Relaxed surfaces of SmRh3C (Pm-3m)

Miller indices refer to the conventional cell with roughly a = 4.2 Å. A slab's termination, or an adsorbate's site, needn't be the most stable one. Unless it was free, the lattice is the bulk crystal's, which may come from another functional.

A (111) slab (12 C, 36 Rh and 12 Sm atoms), relaxed in r2SCAN:
60
Lattice="5.9109 0 0 0 10.2379 0 0 0 29.9386" pbc="T T F"
C 0 0.012 8.111
Sm 0 3.495 8.781
Sm 2.955 8.487 8.767
Rh 2.955 3.594 8.984
Rh 1.439 0.819 9.092
Rh 4.472 0.819 9.092
Rh 1.543 5.992 9.083
Rh 4.368 5.992 9.083
Rh 0 8.613 9.104
C 2.955 1.962 9.961
C 0 6.707 10.013
Rh 2.955 0.006 11.326
Rh 1.469 2.566 11.322
Rh 4.441 2.566 11.322
Rh 1.511 7.692 11.335
Rh 4.4 7.692 11.335
Sm 0 0.005 11.446
Rh 0 5.079 11.357
Sm 2.955 5.124 11.398
C 0 3.383 12.55
C 2.955 8.596 12.455
Sm 2.955 1.705 13.726
Sm 0 6.827 13.727
Rh 0 1.734 13.796
Rh 1.458 4.251 13.802
Rh 4.452 4.251 13.802
Rh 2.955 6.851 13.794
Rh 1.497 9.372 13.797
Rh 4.414 9.372 13.797
C 2.955 5.161 14.937
C 0 10.196 15.001
Rh 1.497 0.868 16.136
Rh 4.414 0.868 16.136
Rh 2.955 3.385 16.143
Rh 1.459 5.985 16.141
Rh 4.452 5.985 16.141
Rh 0 8.505 16.144
Sm 0 3.414 16.212
Sm 2.955 8.53 16.211
C 2.955 1.736 17.389
C 0 6.761 17.483
Sm 2.955 5.114 18.493
Sm 0 10.233 18.54
Rh 2.955 0.04 18.581
Rh 1.486 2.553 18.617
Rh 4.425 2.553 18.617
Rh 0 5.113 18.613
Rh 1.445 7.665 18.603
Rh 4.466 7.665 18.603
C 2.955 8.65 19.926
C 0 3.157 19.977
Rh 1.516 4.3 20.846
Rh 4.395 4.3 20.846
Rh 2.955 6.744 20.834
Rh 1.412 9.365 20.855
Rh 4.498 9.365 20.855
Rh 0 1.524 20.955
Sm 2.955 1.624 21.157
Sm 0 6.87 21.171
C 2.955 5.107 21.828

A (111) slab (6 C, 18 Rh and 6 Sm atoms), relaxed in r2SCAN with the first 10 atoms held:
30
Lattice="5.9109 0 0 2.9554 5.119 0 0 0 28.732" pbc="T T F"
C 2.955 1.706 12.556
Rh 1.478 0.853 13.763
Rh 4.433 0.853 13.763
Rh 2.955 3.413 13.763
Sm 5.911 3.413 13.763
C 0 0 14.969
Sm 2.955 1.706 16.176
Rh 5.911 1.706 16.176
Rh 4.433 4.266 16.176
Rh 7.389 4.266 16.176
C 0 0 8.045
Sm 2.955 1.706 8.736
Rh 5.911 1.652 9.036
Rh 4.386 4.293 9.036
Rh 7.436 4.293 9.036
C 5.911 3.413 10.147
Rh 2.955 0.019 11.324
Rh 1.494 2.55 11.324
Rh 4.417 2.55 11.324
Sm 0 0 11.406
C 5.911 3.413 17.475
Sm 0 0 18.571
Rh 4.451 2.57 18.582
Rh 7.371 2.57 18.582
Rh 5.911 5.098 18.582
C 2.955 1.706 20.059
Rh 1.435 0.828 20.866
Rh 4.476 0.828 20.866
Rh 2.955 3.462 20.866
Sm 5.911 3.413 21.152

A (100) slab (4 C, 12 Rh and 4 Sm atoms), relaxed in r2SCAN with the first 10 atoms held:
20
Lattice="4.1796 0 0 0 4.1796 0 0 0 30.0886" pbc="T T F"
Sm 0 0 11.91
Rh 2.09 2.09 11.91
Rh 2.09 0 13.999
Rh 0 2.09 13.999
C 2.09 2.09 13.999
Sm 0 0 16.089
Rh 2.09 2.09 16.089
Rh 2.09 0 18.179
Rh 0 2.09 18.179
C 2.09 2.09 18.179
Sm 0 0 7.668
Rh 2.09 2.09 7.844
Rh 2.09 0 9.825
Rh 0 2.09 9.825
C 2.09 2.09 9.779
Rh 2.09 2.09 20.242
Sm 0 0 20.313
Rh 2.09 0 22.263
Rh 0 2.09 22.263
C 2.09 2.09 22.392

A (110) slab (10 C, 30 Rh and 10 Sm atoms), relaxed in r2SCAN:
50
Lattice="5.9109 0 0 0 8.3592 0 0 0 30.2372" pbc="T T F"
Rh 1.432 6.269 7.963
Rh 4.479 6.269 7.963
Sm 0 0.054 9.093
Sm 0 4.126 9.093
C 2.955 6.269 9.119
Rh 2.955 0.115 9.349
C 2.955 2.09 9.278
Rh 2.955 4.064 9.349
Rh 1.465 2.09 10.69
Rh 4.446 2.09 10.69
Rh 1.408 6.269 10.652
Rh 4.503 6.269 10.652
Rh 0 0.039 12.13
Rh 0 4.14 12.13
C 0 6.269 12.128
Sm 2.955 0 12.17
C 0 2.09 12.189
Sm 2.955 4.18 12.17
Rh 1.476 6.269 13.614
Rh 4.435 6.269 13.614
Rh 1.47 2.09 13.682
Rh 4.44 2.09 13.682
Sm 0 0 15.119
Rh 2.955 0 15.119
C 2.955 2.09 15.141
Sm 0 4.18 15.119
Rh 2.955 4.18 15.119
C 2.955 6.269 15.096
Rh 1.476 2.09 16.623
Rh 4.435 2.09 16.623
Rh 1.47 6.269 16.555
Rh 4.44 6.269 16.555
C 0 6.269 18.048
Sm 2.955 0 18.067
C 0 2.09 18.109
Rh 0 4.219 18.107
Sm 2.955 4.179 18.067
Rh 0 8.32 18.107
Rh 1.465 6.269 19.548
Rh 4.446 6.269 19.548
Rh 1.408 2.09 19.585
Rh 4.503 2.09 19.585
Rh 2.955 4.295 20.888
Rh 2.955 8.244 20.888
C 2.955 6.269 20.959
C 2.955 2.09 21.118
Sm 0 4.233 21.144
Sm 0 8.306 21.144
Rh 1.432 2.09 22.275
Rh 4.479 2.09 22.275

A (211) slab (7 C, 21 Rh and 7 Sm atoms), relaxed in r2SCAN with the first 12 atoms held:
35
Lattice="5.9109 0 0 0 7.2393 0 0 0 27.4042" pbc="T T F"
Rh 1.478 4.826 11.996
Rh 4.433 4.826 11.996
Rh 0 0 12.849
Sm 2.955 0 12.849
C 2.955 3.62 12.849
Rh 1.478 2.413 13.702
Rh 4.433 2.413 13.702
C 0 1.207 14.555
Sm 0 4.826 14.555
Rh 2.955 4.826 14.555
Rh 1.478 0 15.408
Rh 4.433 0 15.408
Sm 0 7.222 7.798
Rh 2.955 0.178 7.937
Rh 1.371 2.423 8.678
Rh 4.539 2.423 8.678
C 2.955 1.508 9.307
Sm 2.955 4.811 9.286
Rh 0 4.798 9.458
Rh 1.46 7.184 10.287
Rh 4.451 7.184 10.287
C 0 6.015 11.033
Sm 0 2.406 11.154
Rh 2.955 2.413 11.163
Rh 0 2.38 16.23
Sm 2.955 2.455 16.175
C 2.955 6.015 16.306
Rh 1.444 4.88 17.108
Rh 4.467 4.88 17.108
Rh 2.955 0.156 17.897
C 0 3.868 18.092
Sm 0 7.23 18.146
Rh 1.483 2.497 18.562
Rh 4.427 2.497 18.562
C 2.955 1.521 19.269
